Relaxed structures: Co3GaGe2

One point defect at a time was put into Co3GaGe2: Ge vacancy; O interstitial. The perfect cell has 36 atoms. Its lattice was held, and the atoms relaxed.

Co3GaGe2 (P6/mmm), spin-polarized, relaxed in r2SCAN:
{"group": "P6/mmm", "cell": {"a": 4.955, "c": 3.831}, "sites": [["Co", "3f", 0, 0.5, 0], ["Ga", "1a", 0, 0, 0], ["Ge", "2d", "1/3", "2/3", 0.5]]}

A neutral Ge vacancy in Co3GaGe2 (P6/mmm), 36-atom cell, spin-polarized, relaxed in r2SCAN:
{"group": "R32", "cell": {"a": 8.582, "c": 22.986}, "sites": [["Co", "18f", 0.0012, 0.159, 0.5812], ["Co", "18f", 0.007, 0.173, 0.2496], ["Co", "18f", 0.0077, 0.1714, 0.0834], ["Ga", "18f", 0.0004, 0.6574, 0.4184], ["Ge", "3a", 0, 0, 0], ["Ge", "6c", 0, 0, 0.1671], ["Ge", "6c", 0, 0, 0.3303], ["Ge", "9d", 0, 0.3337, 0], ["Ge", "9e", 0, 0.3314, 0.5]]}

A neutral Ge vacancy in Co3GaGe2 (P6/mmm), 36-atom cell, spin-polarized, relaxed in PBEsol:
{"group": "R32", "cell": {"a": 8.588, "c": 22.703}, "sites": [["Co", "18f", 0.0002, 0.1605, 0.9156], ["Co", "18f", 0.0029, 0.1694, 0.5837], ["Co", "18f", 0.0033, 0.1704, 0.7487], ["Ga", "18f", 0, 0.6647, 0.0818], ["Ge", "3b", 0, 0, 0.5], ["Ge", "6c", 0, 0, 0.1697], ["Ge", "6c", 0, 0, 0.3336], ["Ge", "9d", 0, 0.3172, 0], ["Ge", "9e", 0, 0.3344, 0.5]]}

A neutral Ge vacancy in Co3GaGe2 (P6/mmm), 36-atom cell, spin-polarized, relaxed in r2SCAN+rVV10:
{"group": "R32", "cell": {"a": 8.557, "c": 22.918}, "sites": [["Co", "18f", 0.0011, 0.1589, 0.5811], ["Co", "18f", 0.0069, 0.1729, 0.2496], ["Co", "18f", 0.0076, 0.1714, 0.0834], ["Ga", "18f", 0.0003, 0.6576, 0.4183], ["Ge", "3a", 0, 0, 0], ["Ge", "6c", 0, 0, 0.167], ["Ge", "6c", 0, 0, 0.3304], ["Ge", "9d", 0, 0.3339, 0], ["Ge", "9e", 0, 0.3313, 0.5]]}

A neutral O interstitial in Co3GaGe2 (P6/mmm), 36-atom cell, spin-polarized, relaxed in r2SCAN (doubtful):
37
Lattice="-7.4319 4.2908 0 -7.4319 -4.2908 0 4.9546 0 7.6621" pbc="T T T"
Co -6.232 -2.107 0.038
Ga -0.002 0 0.001
Co -6.232 2.107 0.038
Ge -4.951 -2.845 1.9
Ge -2.402 -1.463 1.879
Ge -7.419 -1.384 1.931
Ge -7.419 1.384 1.931
Ge -2.402 1.463 1.879
Ge -4.951 2.845 1.9
Ga -4.548 0 3.447
Co -3.647 -2.191 3.754
Co -8.627 -2.109 3.813
Co -12.402 0 3.789
Ga -9.944 0 3.804
Co -2.278 0 3.769
Ga 0.092 0 3.809
Co -8.627 2.109 3.813
Co -3.647 2.191 3.754
Co -6.122 -2.015 3.89
Co -7.526 0 3.927
Co -6.122 2.015 3.89
O -5.81 0 4.783
Ge -4.909 -2.885 5.721
Ge -2.481 -1.405 5.676
Ge -2.481 1.405 5.676
Ge -4.909 2.885 5.721
Ge -7.529 -1.533 5.815
Ge -7.529 1.533 5.815
Ga -5.066 0 7.478
Co -6.186 -2.152 7.634
Co -3.702 -2.112 7.62
Co -7.516 0 7.643
Co -2.508 0 7.627
Co -3.702 2.112 7.62
Co -6.186 2.152 7.634
Ga 0.063 0 7.659
Co 2.539 0 7.652

A neutral O interstitial in Co3GaGe2 (P6/mmm), 36-atom cell, spin-polarized, relaxed in PBEsol:
37
Lattice="-7.4373 4.2939 0 -7.4373 -4.2939 0 4.9582 0 7.5678" pbc="T T T"
Co -6.226 -2.127 0.036
Ga -4.961 0 0.02
Co -6.226 2.127 0.036
Ge -2.412 -1.462 1.849
Ge -2.412 1.462 1.849
Ge -4.964 -2.853 1.879
Ge -7.437 -1.395 1.89
Ge -7.437 1.395 1.89
Ge -4.964 2.853 1.879
Ga -4.574 0 3.296
Co -3.641 -2.201 3.723
Co -2.295 0 3.74
Co -3.641 2.201 3.723
Co -8.625 -2.146 3.763
Co -6.125 -2.015 3.829
Co -12.387 0 3.757
Ga -9.891 0 3.768
Ga 0.103 0 3.775
Co -6.125 2.015 3.829
Co -8.625 2.146 3.763
Co -7.462 0 3.88
O -5.798 0 4.7
Ge -2.487 -1.408 5.64
Ge -2.487 1.408 5.64
Ge -4.922 -2.874 5.662
Ge -7.526 -1.524 5.732
Ge -7.526 1.524 5.732
Ge -4.922 2.874 5.662
Ga -5.017 0 7.408
Co -3.72 -2.121 7.527
Co 1.235 -2.142 7.548
Co -2.517 0 7.539
Co -3.72 2.121 7.527
Co 1.235 2.142 7.548
Co -7.501 0 7.552
Co 2.485 0 7.557
Ga 4.934 0 7.564
